Relaxed point defects in Gd2Mo3O12 (P-421m)

Each is one defect in a periodic cell, named by the atoms that it adds and removes. Nearby atoms may have rearranged, and its site needn't be the most stable one. Unless it was free, the lattice is the bulk crystal's, which may come from another functional.

One interstitial H atom (Gd4HMo6O24, net moment 1 μB), relaxed in r2SCAN with the lattice free:
35
Lattice="7.439 0.0396 -0.0043 0.0397 7.4013 0.0393 -0.0061 0.056 10.7697" pbc="T T T"
Mo 3.797 3.688 0.02
O 5.228 3.354 0.996
O 0.324 5.877 1.006
O 7.204 1.275 1.112
O 2.443 4.028 1.088
H 0.812 0.473 2.385
Gd 6.126 2.388 2.865
Gd 1.426 5.037 2.853
O 1.475 0.111 3.01
O 5.777 0.103 3.242
O 3.69 5.543 3.234
O 3.825 2.206 3.297
O 0.957 2.773 3.299
O 6.476 4.719 3.367
Mo 5.27 5.953 3.881
Mo 2.3 1.634 3.954
O 6.074 2.305 5.233
O 1.49 5.245 5.187
O 5.174 6.012 5.63
O 2.166 1.43 5.689
Mo 1.568 5.296 6.941
Mo 5.91 2.231 6.974
O 4.662 1.006 7.426
O 2.058 3.727 7.546
O 2.796 6.502 7.473
O 5.381 3.791 7.575
O 7.444 5.815 7.576
O 7.441 1.76 7.689
Gd 2.317 1.43 7.998
Gd 5.133 6.077 7.969
O 1.399 0.273 9.74
O 3.406 2.354 9.771
O 4.083 5.141 9.756
O 6.049 7.167 9.76
Mo 7.465 7.396 10.776

One interstitial Ag atom (AgGd4Mo6O24), relaxed in r2SCAN with the lattice free:
35
Lattice="7.4344 -0.0041 0 -0.0041 7.4344 0.0002 0 0.0002 10.6364" pbc="T T T"
Mo 7.432 -0.001 0.007
Mo 3.714 3.717 0.008
Ag 3.714 -0.002 0.077
O 7.14 1.416 1.01
O 5.13 3.425 1.011
O 2.297 4.01 1.009
O 0.287 6.021 1.01
Gd 6.042 2.326 2.788
Gd 1.386 5.109 2.787
O 5.745 0.014 3.107
O 3.729 2.03 3.109
O 3.698 5.405 3.106
O 1.682 7.421 3.108
O 0.945 2.771 3.288
O 6.482 4.664 3.289
Mo 2.174 1.541 3.767
Mo 5.252 5.894 3.766
O 5.988 2.271 5.129
O 1.442 5.164 5.128
O 2.277 1.438 5.522
O 5.147 5.998 5.521
Mo 5.892 2.176 6.877
Mo 1.536 5.26 6.876
O 4.662 0.947 7.346
O 2.765 6.489 7.347
O 0.012 1.669 7.522
O 2.048 3.705 7.52
O 5.379 3.731 7.52
O 7.415 5.767 7.519
Gd 2.317 1.399 7.825
Gd 5.11 6.037 7.824
O 1.461 0.279 9.659
O 3.439 2.255 9.658
O 3.991 5.18 9.659
O 5.967 7.157 9.657

One interstitial F atom (FGd8Mo12O48, net moment 1 μB), relaxed in r2SCAN with the lattice free:
69
Lattice="-7.4229 -7.419 0.0001 -7.3907 7.3869 -0.0594 -0.0906 -22.1669 -10.57" pbc="T T T"
O -7.256 -23.536 -9.662
O -12.677 -18.226 -9.654
O -2.338 -18.848 -9.587
O -9.86 -18.718 -9.55
O -5.13 -18.251 -9.616
O -7.091 -16.236 -9.639
O -7.754 -13.461 -9.616
O -7.979 -20.77 -9.523
Gd -13.609 -17.097 -7.943
Gd -8.834 -12.514 -7.858
Gd -6.024 -17.128 -7.847
O -11.303 -16.475 -7.836
O -3.837 -13.27 -7.783
Gd -9.036 -19.84 -7.712
O -13.116 -14.787 -7.669
O -3.768 -16.527 -7.65
O -9.274 -14.831 -7.497
O -11.16 -12.65 -7.362
O -6.479 -12.021 -7.372
O -8.464 -10.181 -7.391
O -6.575 -19.445 -7.333
O -8.299 -17.444 -7.338
O -6.168 -14.849 -7.232
O -1.516 -14.756 -7.153
Mo -9.665 -16.411 -6.865
Mo -12.74 -13.258 -6.881
Mo -5.341 -13.34 -6.885
Mo -2.248 -16.303 -6.799
F -10.611 -18.294 -6.739
O -5.92 -9.615 -5.623
O -5.871 -17.145 -5.514
O -8.869 -12.509 -5.538
O -1.303 -12.56 -5.407
O -4.994 -13.251 -5.164
O -9.927 -9.081 -5.136
O -2.299 -8.769 -5.147
O -5.368 -6.065 -5.138
Mo -5.949 -9.508 -3.871
Mo -8.898 -12.709 -3.798
Mo -5.811 -2.238 -3.827
Mo -8.965 -5.201 -3.742
O -7.485 -8.805 -3.393
O -2.805 -6.422 -3.356
O -7.381 -13.452 -3.324
O -4.642 -8.401 -3.308
O -12.143 -8.322 -3.298
O -10.111 -6.534 -3.335
O -9.723 -3.683 -3.28
O -5.706 -11.097 -3.163
O -5.121 -3.737 -3.229
O -7.433 -1.952 -3.215
O -9.157 -11.148 -3.034
Gd -12.486 -5.985 -2.88
O -7.425 -5.453 -2.936
Gd -9.773 -8.864 -2.81
Gd -5.126 -6.034 -2.801
Gd -9.709 -1.389 -2.84
O -11.317 -5.047 -1.175
O -8.763 -0.197 -1.173
O -6.025 -7.184 -1.077
O -3.473 -2.358 -1.063
O -8.823 -7.842 -1.013
O -4.004 -5.169 -0.998
O -10.708 -2.255 -0.989
O -6.012 0.53 -0.981
Mo -11.041 -3.717 -0.057
Mo -14.795 -0.105 -0.087
Mo -3.753 -3.737 -0.001
Mo -7.442 0.094 -0.044

One interstitial B atom (BGd8Mo12O48, net moment 1 μB), relaxed in r2SCAN with the lattice free:
69
Lattice="-7.408 -7.3857 -0.0069 -7.3867 7.3644 -0.014 -0.0472 -22.1194 -10.7819" pbc="T T T"
Mo -3.733 -18.393 -10.763
O -7.746 -13.319 -9.868
O -7.061 -23.572 -9.829
O -5.177 -18.085 -9.802
O -7.182 -16.127 -9.784
O -7.808 -20.777 -9.72
O -2.403 -18.775 -9.671
O -9.963 -18.616 -9.471
O -12.247 -18.308 -9.466
B -11.099 -18.445 -8.523
Gd -6.146 -17.027 -7.98
Gd -8.719 -12.477 -7.967
Gd -8.723 -19.846 -7.873
Gd -13.521 -17.072 -7.944
O -9.143 -14.76 -7.76
O -11.082 -17.234 -7.714
O -12.94 -14.813 -7.703
O -3.72 -12.264 -7.692
O -3.827 -16.873 -7.623
O -5.702 -14.738 -7.629
O -6.421 -19.426 -7.466
O -1.932 -14.694 -7.468
O -6.495 -11.95 -7.478
O -8.405 -10.07 -7.462
O -8.365 -17.58 -7.442
O -11.016 -12.671 -7.345
Mo -2.331 -16.32 -6.927
Mo -9.58 -16.249 -6.924
Mo -12.597 -13.27 -6.927
Mo -5.232 -13.209 -6.887
O -6.025 -16.954 -5.605
O -8.799 -12.455 -5.577
O -5.891 -9.613 -5.626
O -1.34 -12.582 -5.546
O -9.868 -8.994 -5.192
O -2.243 -8.775 -5.165
O -5.335 -6.113 -5.183
O -5.016 -13.139 -5.142
Mo -5.942 -9.47 -3.879
Mo -5.829 -2.22 -3.872
Mo -8.872 -12.647 -3.841
Mo -8.975 -5.175 -3.825
O -7.463 -8.709 -3.438
O -12.128 -8.284 -3.362
O -10.116 -6.487 -3.357
O -2.794 -6.395 -3.394
O -9.749 -3.671 -3.364
O -5.089 -3.74 -3.37
O -7.375 -13.399 -3.313
O -4.621 -8.378 -3.328
O -9.155 -11.086 -3.063
O -5.74 -11.042 -3.13
O -7.407 -1.985 -3.135
O -7.427 -5.405 -3.028
Gd -9.744 -8.785 -2.894
Gd -5.153 -6.05 -2.883
Gd -12.468 -5.945 -2.846
Gd -9.679 -1.387 -2.847
O -8.849 -7.748 -1.074
O -6.055 -7.141 -1.11
O -3.979 -5.235 -1.079
O -11.37 -5.013 -1.086
O -3.514 -2.26 -1.125
O -8.702 -0.284 -1.099
O -10.682 -2.257 -0.981
O -5.952 0.406 -0.986
Mo -3.687 -3.742 -0.224
Mo -7.45 -7.388 -0.057
Mo -7.352 -0.005 -0.011

One interstitial P atom (Gd8Mo12O48P, net moment 3 μB), relaxed in r2SCAN with the lattice free:
69
Lattice="-7.273 -7.2523 0.0733 -7.3477 7.3271 -0.0216 0.1508 -21.8002 -10.6487" pbc="T T T"
Mo -3.552 -18.148 -10.583
Mo -7.115 -28.97 -10.542
O -12.139 -17.804 -9.813
O -6.871 -23.171 -9.664
O -0.826 -20.594 -9.694
O -7.481 -20.383 -9.661
O -9.329 -18.267 -9.61
O -4.952 -17.808 -9.568
O -2.174 -18.293 -9.508
O -6.653 -15.602 -9.466
Gd -12.998 -16.774 -7.988
Gd -8.523 -19.472 -7.86
O -10.76 -16.052 -7.767
O -1.868 -14.489 -7.795
Gd -8.665 -12.152 -7.79
O -6.328 -12.073 -7.847
Gd -5.758 -16.738 -7.734
O -10.873 -12.798 -7.438
O -8.011 -9.794 -7.424
O -6.217 -19.085 -7.316
O -8.112 -17.165 -7.29
O -3.528 -12.116 -7.329
O -3.472 -16.874 -7.205
O -5.045 -14.498 -7.232
O -13.155 -14.591 -7.111
O -8.518 -14.356 -6.957
Mo -1.973 -16.001 -6.907
Mo -9.311 -15.917 -6.781
Mo -5.055 -12.805 -6.829
Mo -12.456 -13.027 -6.708
O -5.561 -10.394 -5.978
O -1.257 -12.405 -5.581
O -8.128 -11.766 -5.474
O -5.818 -16.874 -5.405
O -2.484 -8.91 -5.181
O -9.17 -8.325 -5.214
O -4.997 -5.613 -5.052
O -5.305 -12.798 -5.013
Mo -6.391 -10.993 -4.473
Mo -8.695 -5.17 -3.853
Mo -8.942 -12.232 -3.839
Mo -5.91 -2.021 -3.77
O -9.907 -10.778 -3.525
O -7.046 -9.406 -3.411
O -2.673 -6.431 -3.439
O -7.422 -1.226 -3.371
O -11.834 -8.138 -3.286
O -10.045 -6.242 -3.314
O -7.242 -5.939 -3.254
O -7.181 -12.443 -3.167
O -8.969 -3.583 -3.161
O -5.016 -10.665 -3.025
Gd -9.449 -8.589 -2.926
O -4.822 -8.161 -2.888
O -5.703 -3.54 -2.914
Gd -9.755 -1.362 -2.868
Gd -12.289 -5.848 -2.658
Gd -4.966 -5.814 -2.707
P -5.752 -9.317 -2.329
O -8.257 -7.837 -1.192
O -3.569 -4.941 -1.133
O -3.176 -2.135 -1.094
O -6.03 0.28 -1.12
O -10.663 -2.281 -0.976
O -8.817 -0.306 -1.032
O -11.231 -5.068 -0.82
O -5.917 -6.332 -0.653
Mo -3.46 -3.54 -0.073
Mo -7.401 0.005 -0.041

One interstitial C atom (CGd8Mo12O48, net moment 2 μB), relaxed in r2SCAN with the lattice free:
69
Lattice="-7.3972 -7.4845 -0.0306 -7.3315 7.4189 -0.0023 22.0699 0.0781 -10.6172" pbc="T T T"
Mo 7.326 -0.016 -10.626
Mo 14.615 0.006 -10.605
Mo 11.043 3.709 -10.63
Mo 18.381 3.715 -10.573
O 7.703 -1.472 -9.707
O 9.555 3.996 -9.718
O 12.385 -4.188 -9.629
O 14.791 -1.414 -9.564
O 14.368 1.419 -9.577
O 9.642 -3.505 -9.5
O 6.96 1.271 -9.485
O 12.356 3.415 -9.493
O 17.148 -0.257 -8.791
C 9.742 -6.86 -8.04
Gd 8.65 5.004 -7.914
Gd 8.731 -2.281 -7.833
O 11.031 -1.544 -7.65
Gd 5.939 2.299 -7.717
Gd 13.351 2.376 -7.748
O 3.531 -2.346 -7.385
O 8.658 -0.007 -7.389
O 5.194 0.057 -7.373
O 11.023 1.722 -7.445
O 8.176 -4.544 -7.253
O 6.369 -2.622 -7.343
O 13.418 0.076 -7.269
O 8.32 2.803 -7.315
O 6.343 4.633 -7.311
O 3.837 2.942 -6.986
Mo 5.007 -1.6 -6.79
Mo 12.583 -1.416 -6.846
Mo 9.417 1.456 -6.798
Mo 2.356 1.979 -6.718
O 1.316 -1.992 -5.643
O 5.705 -4.976 -5.464
O 8.945 -2.343 -5.494
O 6.22 2.077 -5.41
O 2.081 -6.142 -5.084
O -2.377 -1.461 -5.144
O 2.268 1.335 -5.068
O 4.93 -1.613 -5.04
Mo 1.508 -2.186 -3.898
Mo 1.503 5.273 -3.755
Mo -1.574 -5.294 -3.735
Mo -1.558 2.151 -3.736
O 2.158 -3.766 -3.505
O -2.323 -3.749 -3.378
O -2.818 0.945 -3.279
O 4.643 0.895 -3.291
O -0.011 1.453 -3.305
O -0.058 5.948 -3.32
O -4.649 -1.034 -3.237
O 2.651 -0.963 -3.234
O -0.059 -1.951 -3.143
O 1.782 3.709 -3.007
O -1.836 3.672 -2.902
O -0.082 -5.519 -2.832
Gd -2.321 -1.43 -2.808
Gd -5.15 1.329 -2.762
Gd 2.297 1.403 -2.778
Gd -2.346 5.978 -2.73
O -3.894 -5.174 -1.072
O -3.305 -2.386 -1.001
O -8.847 -0.338 -1.029
O -1.385 -0.312 -1.049
O -6.034 0.146 -1.007
O 1.377 0.431 -0.955
O -4.108 2.304 -1.035
O -3.401 5.086 -0.916
